Relaxed structures from a DFT study of the aqueous equilibrium [Zn(CH2N5)(H2O)5]⁺ + CH2N5⁻ ⇌ [Zn(CH2N5)2(H2O)4] + H2O; ligand, in any protonation state: 5-aminotetrazolate

They can include metastable forms and fragments. Learned potentials proposed many of the starting structures.

A dissolved species (2 C, 12 H, 10 N, 4 O and 1 Zn atoms, singlet), relaxed in B3LYP-D4 in a continuum of water:
29
pbc="F F F"
Zn 0.012 -0.119 -0.945
N -0.044 1.883 2.068
C -0.692 2.333 0.939
N -0.673 1.711 -0.251
N -1.482 2.442 -1.049
N -1.961 3.437 -0.372
N -1.488 3.409 0.887
H -0.01 2.571 2.817
H 0.87 1.469 1.894
N -0.669 -1.233 2.312
C 0.627 -1.418 1.84
N 1.049 -0.909 0.674
N 2.331 -1.299 0.548
N 2.65 -2.024 1.578
N 1.603 -2.12 2.42
H -0.845 -1.756 3.169
H -0.866 -0.236 2.467
O -1.836 -1.124 -0.267
O -0.881 0.499 -2.839
O 2.004 0.546 -1.617
O 0.364 -1.99 -2.082
H -1.668 -1.325 0.687
H -1.937 -1.989 -0.695
H -1.575 -0.096 -3.164
H -1.345 1.321 -2.547
H 2.201 0.381 -2.553
H 2.599 -0.048 -1.115
H 0.518 -1.838 -3.028
H 1.146 -2.477 -1.776

A dissolved species (2 C, 10 H, 10 N, 3 O and 1 Zn atoms, singlet), relaxed in B3LYP-D4 in a continuum of water:
26
pbc="F F F"
Zn 0.751 -0.195 0.087
N -1.236 -1.547 -2.444
C -1.288 -2.117 -1.18
N -0.481 -1.754 -0.169
N -0.855 -2.503 0.89
N -1.848 -3.255 0.531
N -2.15 -3.046 -0.766
H -0.32 -1.646 -2.886
H -1.956 -1.918 -3.064
N -1.152 2.747 0.132
C -0.289 2.5 1.196
N 0.407 1.359 1.331
N 1.129 1.5 2.461
N 0.895 2.676 2.957
N 0.004 3.335 2.192
H -1.964 2.125 0.139
H -1.476 3.714 0.124
O 2.644 -0.206 -0.739
O 1.647 -1.246 1.836
O 0.067 0.91 -1.646
H 2.674 -0.132 -1.707
H 3.199 -0.97 -0.51
H 0.939 -1.857 2.114
H 1.674 -0.541 2.514
H -0.402 1.705 -1.297
H -0.612 0.362 -2.096

A dissolved species (2 C, 8 H, 10 N, 2 O and 1 Zn atoms, singlet), relaxed in B3LYP-D4 in a continuum of water:
23
pbc="F F F"
Zn 0.118 0.535 0.45
N -0.86 0.685 -2.888
C -0.54 1.829 -2.22
N -0.106 1.889 -0.942
N 0.153 3.2 -0.693
N -0.11 3.872 -1.763
N -0.548 3.058 -2.747
H -1.105 -0.14 -2.335
H -1.403 0.809 -3.738
N 0.906 -2.45 1.784
C 0.07 -2.464 0.676
N -0.425 -1.345 0.118
N -1.123 -1.749 -0.964
N -1.036 -3.039 -1.05
N -0.298 -3.529 -0.034
H 0.477 -2.014 2.603
H 1.241 -3.382 2.028
O 2.033 0.081 1.07
O -0.736 1.265 2.161
H 2.408 0.636 1.774
H 2.005 -0.841 1.426
H -0.438 0.868 2.997
H -0.682 2.227 2.287

A dissolved species (2 C, 10 H, 10 N, 3 O and 1 Zn atoms, singlet), relaxed in B3LYP-D4 in a continuum of water:
26
pbc="F F F"
Zn -0.665 0.116 0.384
N -0.879 -3.123 -0.184
C 0.344 -2.623 -0.321
N 0.691 -1.338 -0.121
N 2.016 -1.232 -0.362
N 2.504 -2.364 -0.693
N 1.482 -3.256 -0.676
H -1.063 -4.104 -0.369
H -1.629 -2.455 0.09
N 0.945 2.482 -1.63
C 0.695 2.81 -0.306
N 0.905 3.998 0.266
N 0.479 3.858 1.535
N 0.038 2.655 1.73
N 0.143 1.962 0.577
H 1.551 1.664 -1.729
H 1.333 3.264 -2.157
O -0.331 0.056 2.659
O -2.351 -0.844 0.507
O -1.14 0.578 -1.784
H 1.631 -4.238 -0.911
H -0.271 1.019 2.835
H -1.114 -0.248 3.144
H -2.67 -0.864 1.42
H -0.585 1.352 -2.032
H -2.059 0.877 -1.872

A dissolved species with 12 outer waters (2 C, 36 H, 10 N, 16 O and 1 Zn atoms, singlet), relaxed in B3LYP-D4 in a continuum of water:
65
pbc="F F F"
Zn 0.079 -0.542 -0.826
N -0.168 0.902 2.518
C -0.566 1.632 1.433
N -0.443 1.239 0.152
N -1.015 2.209 -0.585
N -1.467 3.127 0.203
N -1.209 2.809 1.481
H -0.203 1.407 3.41
H 0.708 0.387 2.392
N -1.875 -1.617 1.903
C -0.691 -2.311 1.681
N 0.19 -1.964 0.727
N 1.166 -2.876 0.796
N 0.884 -3.729 1.735
N -0.277 -3.407 2.322
H -2.476 -2.101 2.569
H -1.676 -0.669 2.25
O -2.156 -1.027 -0.849
O -0.177 0.667 -2.66
O 2.18 -0.084 -0.766
O 0.305 -2.122 -2.273
H -2.339 -1.245 0.1
H -2.292 -1.86 -1.326
H -0.838 0.321 -3.321
H -0.579 1.478 -2.278
H 2.438 0.401 -1.583
H 2.738 -0.904 -0.774
H 1.198 -2.11 -2.716
H 0.233 -3.001 -1.87
O -3.967 0.375 -2.493
H -3.401 0.054 -1.761
H -4.123 1.337 -2.341
O 3.334 -4.559 2.778
H 2.419 -4.42 2.421
H 3.683 -5.32 2.291
O 2.788 -1.996 -3.356
H 3.241 -2.177 -2.508
H 2.824 -1.021 -3.455
O 2.732 0.021 2.043
H 3.33 -0.757 2.079
H 2.562 0.144 1.089
O -2.079 -0.199 -4.349
H -2.845 0.052 -3.766
H -2.163 0.356 -5.138
O -1.719 4.324 3.71
H -2.676 4.335 3.863
H -1.594 3.807 2.863
O 2.446 0.807 -3.343
H 2.775 1.615 -3.763
H 1.464 0.895 -3.281
O 4.502 -2.197 1.973
H 5.377 -2.102 2.378
H 4.144 -3.06 2.304
O -4.627 3.052 -2.327
H -5.543 3.132 -2.021
H -4.128 3.745 -1.824
O 3.492 -2.465 -0.634
H 2.66 -2.762 -0.176
H 4.111 -2.341 0.116
O -3.224 4.931 -0.905
H -2.531 4.361 -0.471
H -2.733 5.545 -1.471
O -0.351 2.407 5.145
H -0.896 3.12 4.731
H -0.954 1.953 5.753

A dissolved species with 12 outer waters (2 C, 34 H, 10 N, 15 O and 1 Zn atoms, singlet), relaxed in B3LYP-D4 in a continuum of water:
62
pbc="F F F"
Zn 0.635 -0.321 -0.117
N -1.312 -1.285 -2.897
C -1.781 -1.515 -1.632
N -1.087 -1.298 -0.499
N -1.945 -1.57 0.511
N -3.085 -1.923 0.019
N -3.026 -1.904 -1.322
H -0.34 -1.557 -3.087
H -1.948 -1.579 -3.648
N -1.572 2.358 0.028
C -0.45 2.402 0.816
N 0.46 1.416 0.907
N 1.429 1.889 1.724
N 1.126 3.093 2.088
N -0.046 3.453 1.542
H -2.057 1.461 0.034
H -2.218 3.148 0.154
O 2.305 -0.669 -1.158
O 1.356 -1.559 1.446
O -0.024 1.112 -2.072
H 2.496 -0.105 -1.944
H 3.151 -0.831 -0.653
H 0.649 -1.709 2.123
H 2.094 -1.082 1.912
H -0.618 1.776 -1.666
H -0.612 0.515 -2.585
O 0.2 0.416 4.432
H -0.223 -0.32 3.93
H 0.498 1.036 3.747
O -5.024 -2.58 -3.077
H -5.727 -1.917 -3.01
H -4.35 -2.321 -2.384
O 1.401 -1.801 -4.08
H 1.773 -0.897 -4.017
H 1.175 -1.911 -5.015
O -0.839 -1.72 3.017
H -1.379 -1.672 2.179
H -1.098 -2.537 3.468
O 2.292 0.801 -3.42
H 2.873 1.52 -3.71
H 1.473 1.214 -3.061
O -3.226 -2.054 -5.097
H -3.939 -2.276 -4.449
H -3.009 -2.896 -5.524
O -3.397 4.711 0.347
H -4.144 4.497 0.925
H -2.755 5.188 0.928
O 3.325 -0.021 2.51
H 3.236 -0.156 3.484
H 2.766 0.767 2.293
O 2.698 -0.494 5.151
H 1.774 -0.174 4.996
H 3.062 0.098 5.827
O 4.459 -1.281 0.301
H 4.135 -2.201 0.424
H 4.207 -0.828 1.136
O 2.984 -3.669 0.649
H 2.717 -4.002 -0.221
H 2.279 -3.032 0.904
O -1.373 5.843 1.833
H -0.844 4.995 1.789
H -1.58 5.965 2.772
